Relaxed structures from a DFT study of the etch step (*Ge)3GeH + H2O(g) → (*Ge)3Ge(OH) + H2(g) (H2O replacing H) on Ge(111), with one H on each top Ge atom

They can include metastable forms, forms that only their symmetry keeps from distorting, and reference structures, such as a clean host or a free molecule. Many lattices were held, and may come from another functional. Learned potentials proposed many of the starting structures, and made any amorphous part.

A slab (54 Ge, 20 H and 1 O atoms), relaxed in r2SCAN+rVV10 with the first 27 atoms held:
75
Lattice="11.9997 0 0 -5.9999 10.3921 0 0 0 25" pbc="T T F"
H 0 0 6
H 4 0 6
H 8 0 6
H -2 3.464 6
H 2 3.464 6
H 6 3.464 6
H -4 6.928 6
H 0 6.928 6
H 4 6.928 6
Ge 0 0 7.541
Ge 4 0 7.541
Ge 8 0 7.541
Ge -2 3.464 7.541
Ge 2 3.464 7.541
Ge 6 3.464 7.541
Ge -4 6.928 7.541
Ge 0 6.928 7.541
Ge 4 6.928 7.541
Ge 0 2.309 8.358
Ge 4 2.309 8.358
Ge 8 2.309 8.358
Ge -2 5.773 8.358
Ge 2 5.773 8.358
Ge 6 5.773 8.358
Ge -4 9.237 8.358
Ge 0 9.237 8.358
Ge 4 9.237 8.358
Ge 0.006 2.319 10.794
Ge 4.006 2.316 10.795
Ge 8.005 2.319 10.796
Ge -1.994 5.783 10.796
Ge 2.006 5.787 10.8
Ge 6.007 5.78 10.796
Ge -3.994 9.247 10.794
Ge 0.009 9.244 10.8
Ge 4.001 9.242 10.799
Ge 2.006 1.163 11.614
Ge 6.007 1.161 11.614
Ge 10.007 1.161 11.607
Ge 0.008 4.626 11.612
Ge 4.006 4.625 11.611
Ge 8.008 4.627 11.618
Ge -1.994 8.091 11.613
Ge 2.006 8.091 11.642
Ge 6.007 8.09 11.61
Ge 10.006 1.155 14.048
Ge 2.007 1.154 14.057
Ge 6.002 1.153 14.058
Ge 0.004 4.622 14.052
Ge 4.005 4.608 14.054
Ge 8.007 4.616 14.062
Ge -1.995 8.079 14.055
Ge 1.993 8.077 14.097
Ge 6.01 8.083 14.052
Ge 8.008 0.007 14.843
Ge -1.989 3.46 14.841
Ge 2.001 3.462 14.841
Ge 6.008 3.46 14.845
Ge -3.993 6.925 14.843
Ge 4.016 6.918 14.828
Ge -5.996 10.391 14.839
Ge -1.995 10.386 14.844
Ge -0.01 6.917 14.868
H 8.018 0.06 16.393
H -1.988 3.446 16.391
H 2.006 3.463 16.391
H 6.005 3.457 16.395
H -3.997 6.927 16.393
H -0.038 6.893 16.411
H 4.079 6.886 16.378
H -1.992 10.386 16.394
H 6 10.384 16.39
H 2.723 7.625 17.549
O 1.918 7.962 17.961
H 2.109 8.891 18.128

A slab (54 Ge, 20 H and 1 O atoms), relaxed in r2SCAN+rVV10 with the first 27 atoms held:
75
Lattice="11.9997 0 0 -5.9999 10.3921 0 0 0 25" pbc="T T F"
H 0 0 6
H 4 0 6
H 8 0 6
H -2 3.464 6
H 2 3.464 6
H 6 3.464 6
H -4 6.928 6
H 0 6.928 6
H 4 6.928 6
Ge 0 0 7.541
Ge 4 0 7.541
Ge 8 0 7.541
Ge -2 3.464 7.541
Ge 2 3.464 7.541
Ge 6 3.464 7.541
Ge -4 6.928 7.541
Ge 0 6.928 7.541
Ge 4 6.928 7.541
Ge 0 2.309 8.358
Ge 4 2.309 8.358
Ge 8 2.309 8.358
Ge -2 5.773 8.358
Ge 2 5.773 8.358
Ge 6 5.773 8.358
Ge -4 9.237 8.358
Ge 0 9.237 8.358
Ge 4 9.237 8.358
Ge 0.014 2.319 10.796
Ge 4.01 2.318 10.795
Ge 8.011 2.321 10.795
Ge -1.988 5.782 10.797
Ge 2.01 5.783 10.796
Ge 6.011 5.784 10.797
Ge -3.983 9.246 10.794
Ge 0.009 9.248 10.794
Ge 4.013 9.249 10.795
Ge 2.013 1.162 11.619
Ge 6.013 1.165 11.611
Ge 10.014 1.167 11.613
Ge 0.013 4.627 11.617
Ge 4.012 4.627 11.613
Ge 8.012 4.63 11.615
Ge -1.985 8.091 11.617
Ge 2.013 8.095 11.608
Ge 6.015 8.095 11.611
Ge 2.006 1.166 14.064
Ge 6.003 1.168 14.053
Ge 10.006 1.169 14.055
Ge 0.006 4.63 14.061
Ge 4.006 4.607 14.057
Ge 8.005 4.631 14.059
Ge -1.993 8.095 14.06
Ge 1.995 8.096 14.053
Ge 6.016 8.097 14.056
Ge 0.005 0.012 14.843
Ge 4.008 0.011 14.845
Ge 8.005 0.014 14.834
Ge -1.994 3.476 14.844
Ge 6.011 3.47 14.848
Ge -3.989 6.939 14.847
Ge 0.004 6.938 14.846
Ge 4.006 6.923 14.803
Ge 2.002 3.472 14.852
H 0.001 0.007 16.395
H 4.014 0.008 16.396
H 8.009 0.011 16.386
H -1.994 3.469 16.394
H 2.005 3.464 16.4
H 6.011 3.454 16.395
H -3.981 6.939 16.395
H 0.003 6.938 16.395
O 4.005 6.787 16.608
H 3.999 7.653 17.032
H 5.718 5.738 18.221
H 6.239 5.554 18.723

A slab (54 Ge, 20 H and 1 O atoms), relaxed in r2SCAN+rVV10 with the first 27 atoms held:
75
Lattice="11.9997 0 0 -5.9999 10.3921 0 0 0 25" pbc="T T F"
H 0 0 6
H 4 0 6
H 8 0 6
H -2 3.464 6
H 2 3.464 6
H 6 3.464 6
H -4 6.928 6
H 0 6.928 6
H 4 6.928 6
Ge 0 0 7.541
Ge 4 0 7.541
Ge 8 0 7.541
Ge -2 3.464 7.541
Ge 2 3.464 7.541
Ge 6 3.464 7.541
Ge -4 6.928 7.541
Ge 0 6.928 7.541
Ge 4 6.928 7.541
Ge 0 2.309 8.358
Ge 4 2.309 8.358
Ge 8 2.309 8.358
Ge -2 5.773 8.358
Ge 2 5.773 8.358
Ge 6 5.773 8.358
Ge -4 9.237 8.358
Ge 0 9.237 8.358
Ge 4 9.237 8.358
Ge 0.019 2.312 10.795
Ge 4.018 2.311 10.795
Ge 8.013 2.311 10.793
Ge -1.984 5.774 10.795
Ge 2.017 5.775 10.795
Ge 6.017 5.78 10.799
Ge -3.985 9.235 10.799
Ge 0.015 9.237 10.795
Ge 4.022 9.237 10.8
Ge 2.02 1.154 11.611
Ge 6.017 1.153 11.614
Ge 10.017 1.157 11.607
Ge 0.019 4.621 11.616
Ge 4.02 4.62 11.61
Ge 8.017 4.619 11.61
Ge -1.981 8.081 11.617
Ge 2.019 8.084 11.611
Ge 6.02 8.084 11.642
Ge 10.012 1.162 14.047
Ge 2.024 1.158 14.054
Ge 6.018 1.153 14.057
Ge 0.019 4.62 14.06
Ge 4.02 4.612 14.053
Ge 8.019 4.626 14.052
Ge -1.986 8.082 14.06
Ge 2.012 8.083 14.054
Ge 6.027 8.076 14.098
Ge 0.016 0.013 14.828
Ge -1.983 3.468 14.839
Ge 2.019 3.464 14.844
Ge 6.025 3.464 14.837
Ge 0.015 6.928 14.847
Ge 4.007 6.92 14.834
Ge -1.98 10.39 14.844
Ge 2.021 10.39 14.838
Ge -3.967 6.92 14.873
H 4.017 0 16.393
H 0.007 0.079 16.383
H -1.985 3.462 16.389
H 2.022 3.46 16.394
H 6.021 3.464 16.387
H -3.946 6.902 16.416
H 0.017 6.928 16.396
H 3.946 6.888 16.382
H 2.028 10.387 16.389
H 5.276 7.617 17.715
H 6.005 8.947 17.653
O 6.08 8.056 18.013

A slab (54 Ge, 20 H and 1 O atoms), relaxed in r2SCAN+rVV10 with the first 27 atoms held:
75
Lattice="11.9997 0 0 -5.9999 10.3921 0 0 0 25" pbc="T T F"
H 0 0 6
H 4 0 6
H 8 0 6
H -2 3.464 6
H 2 3.464 6
H 6 3.464 6
H -4 6.928 6
H 0 6.928 6
H 4 6.928 6
Ge 0 0 7.541
Ge 4 0 7.541
Ge 8 0 7.541
Ge -2 3.464 7.541
Ge 2 3.464 7.541
Ge 6 3.464 7.541
Ge -4 6.928 7.541
Ge 0 6.928 7.541
Ge 4 6.928 7.541
Ge 0 2.309 8.358
Ge 4 2.309 8.358
Ge 8 2.309 8.358
Ge -2 5.773 8.358
Ge 2 5.773 8.358
Ge 6 5.773 8.358
Ge -4 9.237 8.358
Ge 0 9.237 8.358
Ge 4 9.237 8.358
Ge -0.007 2.295 10.798
Ge 3.997 2.296 10.789
Ge 7.996 2.298 10.797
Ge -1.998 5.761 10.796
Ge 2.002 5.762 10.798
Ge 6.002 5.764 10.796
Ge -4.003 9.225 10.796
Ge -0.002 9.224 10.797
Ge 3.992 9.227 10.801
Ge 1.999 1.144 11.605
Ge 5.996 1.143 11.607
Ge 9.994 1.141 11.63
Ge 0.003 4.605 11.615
Ge 4.004 4.603 11.607
Ge 8.002 4.607 11.615
Ge -2.001 8.07 11.616
Ge 1.998 8.068 11.628
Ge 5.996 8.074 11.619
Ge 2.008 1.148 14.045
Ge 6.002 1.147 14.045
Ge 4.004 4.604 14.046
Ge 9.989 1.143 14.081
Ge 0.002 4.609 14.058
Ge 8.002 4.609 14.057
Ge -1.996 8.077 14.058
Ge 1.998 8.085 14.078
Ge 6.004 8.074 14.065
Ge -1.996 3.457 14.846
Ge 2.006 3.455 14.838
Ge 6.003 3.453 14.838
Ge -3.993 6.918 14.841
Ge 0.002 6.916 14.846
Ge 4.002 6.908 14.826
Ge -5.99 10.391 14.832
Ge -1.993 10.388 14.838
Ge 7.985 0 14.871
H 0.083 0.02 16.383
H 4.007 0.001 16.388
H 7.94 0.024 16.411
H -1.994 3.475 16.396
H 2.017 3.452 16.388
H 6 3.452 16.388
H 4.02 6.829 16.375
H -3.99 6.916 16.392
H -0.005 6.91 16.395
H 4.066 8.371 17.476
O 3.872 9.255 17.809
H 4.734 9.682 17.857

A slab (54 Ge, 20 H and 1 O atoms), relaxed in r2SCAN+rVV10 with the first 27 atoms held:
75
Lattice="11.9997 0 0 -5.9999 10.3921 0 0 0 25" pbc="T T F"
H 0 0 6
H 4 0 6
H 8 0 6
H -2 3.464 6
H 2 3.464 6
H 6 3.464 6
H -4 6.928 6
H 0 6.928 6
H 4 6.928 6
Ge 0 0 7.541
Ge 4 0 7.541
Ge 8 0 7.541
Ge -2 3.464 7.541
Ge 2 3.464 7.541
Ge 6 3.464 7.541
Ge -4 6.928 7.541
Ge 0 6.928 7.541
Ge 4 6.928 7.541
Ge 0 2.309 8.358
Ge 4 2.309 8.358
Ge 8 2.309 8.358
Ge -2 5.773 8.358
Ge 2 5.773 8.358
Ge 6 5.773 8.358
Ge -4 9.237 8.358
Ge 0 9.237 8.358
Ge 4 9.237 8.358
Ge 0.02 2.313 10.796
Ge 4.017 2.317 10.798
Ge 8.017 2.311 10.797
Ge -1.987 5.772 10.797
Ge 2.017 5.777 10.799
Ge 6.013 5.774 10.8
Ge -3.991 9.237 10.797
Ge 0.012 9.239 10.787
Ge 4.016 9.239 10.798
Ge 2.02 1.155 11.612
Ge 6.016 1.153 11.604
Ge 10.021 1.157 11.615
Ge 0.018 4.621 11.617
Ge 4.018 4.623 11.634
Ge 8.014 4.619 11.622
Ge -1.984 8.083 11.603
Ge 2.012 8.088 11.607
Ge 6.013 8.08 11.628
Ge 6.017 1.146 14.04
Ge -1.984 8.08 14.039
Ge 2.016 8.084 14.044
Ge 2.017 1.153 14.055
Ge 10.017 1.153 14.058
Ge 0.016 4.62 14.061
Ge 4.012 4.624 14.085
Ge 8.013 4.612 14.072
Ge 5.998 8.075 14.078
Ge 6.012 3.445 14.839
Ge -1.981 3.46 14.847
Ge 2.013 3.458 14.848
Ge -3.978 6.931 14.832
Ge 0.017 6.933 14.835
Ge -5.981 10.39 14.842
Ge -1.981 10.385 14.832
Ge 2.016 10.389 14.835
Ge 3.995 6.931 14.867
H 0.021 0.004 16.394
H 6.023 3.343 16.386
H 2.002 3.447 16.398
H -1.981 3.457 16.399
H 0.011 6.94 16.385
H -3.898 6.965 16.384
H 3.933 6.973 16.4
H -1.973 10.379 16.383
H 2.01 10.388 16.385
O 5.892 5.766 17.647
H 6.484 5.006 17.657
H 6.484 6.526 17.668
